Relaxed structures: P-421c Pd4Se(110) on Fm-3m CaS(100)

3 cells of Pd4Se(110) on 8 of CaS(100), with [001] along [001]; the film is strained by +2.0% and +0.1% in the plane and −0.9% along its normal. The learned potential PET-MAD placed the film on the substrate, for up to three pairs of terminations. DFT then relaxed up to 6 Å on each side of the interface, with the rest of the substrate held and the rest of the film rigid, and the same atoms of each slab alone.

The interface (56 Ca, 96 Pd, 56 S and 24 Se atoms), relaxed in r2SCAN+rVV10:
232
Lattice="4.0193 4.0193 0 -16.0772 16.0772 0 0 0 46.08" pbc="T T F"
S -2.006 2.008 6.561
Ca -4.016 4.017 6.643
Ca 0.003 4.017 6.643
S -6.026 6.027 6.561
S -2.006 6.027 6.561
Ca -8.035 8.036 6.643
Ca -4.016 8.036 6.643
S -10.045 10.046 6.561
S -6.026 10.046 6.561
Ca -12.055 12.055 6.643
Ca -8.035 12.055 6.643
S -14.064 14.066 6.561
S -10.045 14.066 6.561
Ca -16.074 16.074 6.643
Ca -12.055 16.074 6.643
S -14.064 18.085 6.561
S 0 -0.001 9.436
Ca -2.007 2.009 9.401
Ca 2.012 2.009 9.401
S -4.019 4.019 9.436
S 0 4.019 9.436
Ca -6.027 6.028 9.401
Ca -2.007 6.028 9.401
S -8.038 8.038 9.436
S -4.019 8.038 9.436
Ca -10.046 10.047 9.401
Ca -6.027 10.047 9.401
S -12.057 12.057 9.436
S -8.038 12.057 9.436
Ca -14.065 14.067 9.401
Ca -10.046 14.067 9.401
S -12.057 16.076 9.436
Ca 0 0 12.259
S -2.01 2.01 12.259
S 2.01 2.01 12.259
Ca -4.019 4.019 12.259
Ca 0 4.019 12.259
S -6.029 6.029 12.259
S -2.01 6.029 12.259
Ca -8.039 8.039 12.259
Ca -4.019 8.039 12.259
S -10.048 10.048 12.259
S -6.029 10.048 12.259
Ca -12.058 12.058 12.259
Ca -8.039 12.058 12.259
S -14.067 14.068 12.259
S -10.048 14.068 12.259
Ca -12.058 16.077 12.259
S 0 0 15.101
Ca -2.01 2.01 15.101
Ca 2.01 2.01 15.101
S -4.019 4.019 15.101
S 0 4.019 15.101
Ca -6.029 6.029 15.101
Ca -2.01 6.029 15.101
S -8.039 8.039 15.101
S -4.019 8.039 15.101
Ca -10.048 10.048 15.101
Ca -6.029 10.048 15.101
S -12.058 12.058 15.101
S -8.039 12.058 15.101
Ca -14.067 14.068 15.101
Ca -10.048 14.068 15.101
S -12.058 16.077 15.101
Ca 0 0 17.943
S -2.01 2.01 17.943
S 2.01 2.01 17.943
Ca -4.019 4.019 17.943
Ca 0 4.019 17.943
S -6.029 6.029 17.943
S -2.01 6.029 17.943
Ca -8.039 8.039 17.943
Ca -4.019 8.039 17.943
S -10.048 10.048 17.943
S -6.029 10.048 17.943
Ca -12.058 12.058 17.943
Ca -8.039 12.058 17.943
S -14.067 14.068 17.943
S -10.048 14.068 17.943
Ca -12.058 16.077 17.943
S 0.001 4.005 20.727
Ca -2.007 6.016 20.726
Ca 1.994 6.034 20.725
S -0.016 8.042 20.728
S -4.037 8.056 20.747
S -12.043 20.081 20.747
Ca 1.996 2.022 20.761
Ca -6.019 6.018 20.761
Ca -10.024 10.067 20.797
Ca -6.01 10.062 20.815
S -12.038 12.082 20.799
S -8.016 12.08 20.799
Ca -14.057 14.089 20.814
Ca -10.032 14.094 20.797
S -8.025 8.057 20.851
S -12.042 16.093 20.851
S 1.968 6.018 23.45
Ca 3.952 4.078 23.524
S -2.024 5.992 23.451
Ca -3.963 7.975 23.524
S 1.934 2.064 23.582
Ca -0.066 4.062 23.558
Ca 0.039 7.977 23.559
S -1.959 9.978 23.581
Ca -12.06 12.132 23.617
Ca -7.969 12.06 23.619
S -9.989 10.109 23.653
S -5.964 10.071 23.716
S -14.05 14.136 23.716
S -9.993 14.131 23.651
Ca -7.979 8.034 23.755
Ca -12.068 16.141 23.755
Pd 1.394 2.555 25.963
Pd -1.476 9.443 25.963
Pd -10.678 10.716 25.959
Pd -9.391 13.448 25.959
Pd -0.002 0.063 26.333
Pd -3.97 8.048 26.332
Pd -5.897 10.225 26.39
Pd -13.901 14.211 26.389
Se -1.052 2.356 26.468
Se -1.675 6.998 26.468
Se -6.43 7.764 26.461
Se -12.342 17.699 26.461
Se -7.058 12.372 26.573
Se -11.755 13.049 26.572
Pd -0.752 4.765 27.002
Pd 0.734 7.298 26.999
Pd -8.571 8.78 27.057
Pd -11.33 15.557 27.059
Pd 1.916 4.604 27.93
Pd -3.446 5.948 27.93
Pd -8.864 11.531 27.935
Pd -8.578 15.263 27.935
Pd -3.391 10.113 27.982
Pd -14.013 16.718 27.981
Pd 0.007 2.535 28.624
Pd -1.495 8.059 28.623
Pd -5.435 8.009 28.708
Pd -10.732 13.401 28.725
Pd -6.707 13.398 28.724
Pd -12.098 18.695 28.707
Pd -6.562 10.622 29.359
Pd -13.506 13.547 29.359
Pd -2.696 2.783 29.654
Pd -1.248 5.356 29.657
Pd -8.097 8.164 29.692
Pd -11.944 16.033 29.695
Se 0.981 4.347 30.144
Se -3.703 5.015 30.144
Se -8.984 10.423 30.146
Se -9.687 15.143 30.145
Se -4.387 9.707 30.153
Se -14.418 15.724 30.153
Pd -0.576 0.644 30.632
Pd 1.957 2.115 30.646
Pd -5.936 5.986 30.65
Pd -3.386 7.474 30.628
Pd -8.722 12.88 30.648
Pd -11.248 11.385 30.651
Pd -0.767 3.337 31.579
Pd -0.691 7.291 31.579
Pd -6.126 8.696 31.579
Pd -6.051 12.65 31.579
Pd -11.485 14.056 31.579
Pd -11.41 18.009 31.579
Pd 1.243 5.35 32.349
Pd -4.116 10.71 32.349
Pd -9.475 16.069 32.349
Pd -2.699 5.277 32.352
Pd -8.058 10.636 32.352
Pd -13.417 15.995 32.352
Pd -0.034 0.112 33.3
Pd 1.443 2.649 33.295
Pd -5.393 5.471 33.3
Pd -3.916 8.008 33.295
Pd -10.752 10.83 33.3
Pd -9.275 13.367 33.295
Se -1.009 2.35 33.806
Se -1.679 7.036 33.807
Se -6.368 7.709 33.806
Se -7.038 12.395 33.807
Se -11.727 13.068 33.806
Se -12.397 17.754 33.807
Pd -3.247 3.321 34.317
Pd -0.7 4.8 34.314
Pd -8.606 8.68 34.317
Pd -6.059 10.159 34.314
Pd -13.965 14.039 34.317
Pd -11.418 15.518 34.314
Pd 1.966 4.656 35.286
Pd -3.389 5.99 35.288
Pd -3.393 10.015 35.286
Pd -8.748 11.349 35.288
Pd -8.752 15.374 35.286
Pd -14.107 16.708 35.288
Pd 0.06 2.622 35.979
Pd -5.299 7.981 35.979
Pd -1.404 8.104 35.981
Pd -10.658 13.341 35.979
Pd -6.763 13.463 35.981
Pd -12.122 18.822 35.981
Pd -2.621 2.918 36.914
Pd -1.106 5.42 36.915
Pd -7.98 8.277 36.914
Pd -6.465 10.78 36.915
Pd -13.339 13.636 36.914
Pd -11.824 16.139 36.915
Se 1.075 4.434 37.595
Se -3.606 5.096 37.596
Se -4.284 9.793 37.595
Se -8.965 10.455 37.596
Se -9.643 15.152 37.595
Se -14.325 15.814 37.596
Pd -0.544 0.643 37.963
Pd 1.973 2.137 37.964
Pd -5.903 6.002 37.963
Pd -3.386 7.496 37.964
Pd -11.262 11.361 37.963
Pd -8.745 12.855 37.964
Pd -0.582 3.219 38.811
Pd -0.811 7.466 38.809
Pd -5.941 8.578 38.811
Pd -6.17 12.825 38.809
Pd -11.3 13.937 38.811
Pd -11.53 18.184 38.809
Pd -2.192 5.222 39.523
Pd 1.191 5.852 39.519
Pd -7.551 10.581 39.523
Pd -4.168 11.211 39.519
Pd -12.91 15.94 39.523
Pd -9.527 16.57 39.519

The strained slab of P-421c Pd4Se(110) alone (96 Pd and 24 Se atoms), relaxed in r2SCAN+rVV10:
120
Lattice="4.0193 4.0193 0 -16.0772 16.0772 0 0 0 26.88" pbc="T T F"
Pd 0.048 0.136 6.81
Pd 1.464 2.739 6.81
Pd -5.31 5.496 6.81
Pd -3.894 8.099 6.81
Pd -10.67 10.854 6.81
Pd -9.253 13.456 6.81
Se -1.002 2.425 6.903
Se -1.606 7.049 6.902
Se -6.36 7.784 6.902
Se -6.964 12.407 6.902
Se -11.72 13.142 6.903
Se -12.324 17.766 6.903
Pd -3.229 3.329 7.592
Pd -0.704 4.821 7.595
Pd -8.588 8.686 7.593
Pd -6.061 10.179 7.595
Pd -13.947 14.046 7.593
Pd -11.422 15.538 7.595
Pd 2.024 4.785 8.523
Pd -3.264 6.057 8.523
Pd -3.333 10.144 8.524
Pd -8.622 11.414 8.522
Pd -8.694 15.502 8.523
Pd -13.983 16.773 8.523
Pd 0.002 2.619 9.226
Pd -5.356 7.978 9.227
Pd -1.41 8.053 9.225
Pd -10.716 13.336 9.226
Pd -6.769 13.411 9.225
Pd -12.129 18.771 9.225
Pd -2.691 2.832 10.241
Pd -1.197 5.359 10.244
Pd -8.05 8.192 10.241
Pd -6.556 10.718 10.244
Pd -13.409 13.55 10.241
Pd -11.915 16.078 10.244
Se 1.015 4.362 10.695
Se -3.685 5.046 10.695
Se -4.344 9.721 10.696
Se -9.044 10.405 10.695
Se -9.703 15.08 10.696
Se -14.404 15.764 10.695
Pd -0.551 0.664 11.22
Pd 1.996 2.139 11.217
Pd -5.91 6.024 11.221
Pd -3.363 7.498 11.217
Pd -11.269 11.382 11.221
Pd -8.722 12.857 11.217
Pd -0.756 3.345 12.15
Pd -0.681 7.299 12.149
Pd -6.115 8.705 12.15
Pd -6.04 12.658 12.149
Pd -11.475 14.064 12.15
Pd -11.399 18.017 12.149
Pd -2.688 5.285 12.923
Pd 1.254 5.359 12.92
Pd -8.047 10.644 12.923
Pd -4.106 10.718 12.92
Pd -13.406 16.003 12.923
Pd -9.464 16.077 12.92
Pd -0.023 0.12 13.871
Pd 1.453 2.657 13.866
Pd -5.382 5.479 13.871
Pd -3.905 8.016 13.866
Pd -10.741 10.838 13.871
Pd -9.265 13.375 13.866
Se -0.998 2.358 14.377
Se -1.668 7.044 14.378
Se -6.357 7.718 14.377
Se -7.027 12.403 14.378
Se -11.716 13.077 14.377
Se -12.386 17.762 14.378
Pd -3.236 3.329 14.887
Pd -0.689 4.808 14.884
Pd -8.595 8.688 14.887
Pd -6.049 10.167 14.884
Pd -13.954 14.047 14.887
Pd -11.408 15.526 14.884
Pd 1.977 4.664 15.857
Pd -3.378 5.998 15.859
Pd -3.382 10.023 15.857
Pd -8.737 11.357 15.859
Pd -8.741 15.382 15.857
Pd -14.096 16.716 15.859
Pd 0.071 2.631 16.55
Pd -5.288 7.99 16.55
Pd -1.393 8.112 16.552
Pd -10.647 13.349 16.55
Pd -6.752 13.471 16.552
Pd -12.111 18.83 16.552
Pd -2.61 2.926 17.485
Pd -1.095 5.429 17.485
Pd -7.969 8.285 17.485
Pd -6.454 10.788 17.485
Pd -13.328 13.644 17.485
Pd -11.813 16.147 17.485
Se 1.086 4.442 18.166
Se -3.595 5.104 18.167
Se -4.273 9.801 18.166
Se -8.954 10.463 18.167
Se -9.632 15.16 18.166
Se -14.314 15.822 18.167
Pd -0.533 0.651 18.534
Pd 1.984 2.146 18.535
Pd -5.892 6.01 18.534
Pd -3.375 7.505 18.535
Pd -11.251 11.369 18.534
Pd -8.734 12.864 18.535
Pd -0.571 3.227 19.381
Pd -0.801 7.474 19.38
Pd -5.93 8.586 19.381
Pd -6.16 12.833 19.38
Pd -11.289 13.945 19.381
Pd -11.519 18.192 19.38
Pd -2.181 5.23 20.094
Pd 1.202 5.861 20.09
Pd -7.54 10.589 20.094
Pd -4.157 11.22 20.09
Pd -12.899 15.948 20.094
Pd -9.516 16.579 20.09
